Relaxed crystal structures

CaCdGa (C2/m), relaxed in r2SCAN+rVV10:
{"group": "C2/m", "cell": {"a": 10.856, "b": 4.624, "c": 7.401, "beta": 131.97}, "sites": [["Ca", "4i", 0.0446, 0, 0.294], ["Cd", "4i", 0.3281, 0, 0.8899], ["Ga", "4i", 0.3476, 0, 0.3064]]}

CaLaGa (P63/mmc), relaxed in r2SCAN+rVV10:
{"group": "P6_3/mmc", "cell": {"a": 5.341, "c": 6.893}, "sites": [["Ca", "2a", 0, 0, 0], ["La", "2c", "1/3", "2/3", 0.25], ["Ga", "2d", "1/3", "2/3", 0.75]]}

CaLaGe (P63/mmc), relaxed in r2SCAN+rVV10:
{"group": "P6_3/mmc", "cell": {"a": 5.293, "c": 6.732}, "sites": [["Ca", "2a", 0, 0, 0], ["La", "2c", "1/3", "2/3", 0.25], ["Ge", "2d", "1/3", "2/3", 0.75]]}

CaCdGa (Pnma), relaxed in r2SCAN+rVV10:
{"group": "Pnma", "cell": {"a": 7.358, "b": 4.642, "c": 8.096}, "sites": [["Ca", "4c", 0.0038, 0.25, 0.21], ["Cd", "4c", 0.1944, 0.25, 0.581], ["Ga", "4c", 0.2919, 0.25, 0.909]]}

MgCdGa (Pnma), relaxed in r2SCAN+rVV10:
{"group": "Pnma", "cell": {"a": 6.685, "b": 4.359, "c": 8.226}, "sites": [["Mg", "4c", 0.0438, 0.25, 0.1651], ["Cd", "4c", 0.1581, 0.25, 0.5369], ["Ga", "4c", 0.2504, 0.25, 0.8512]]}
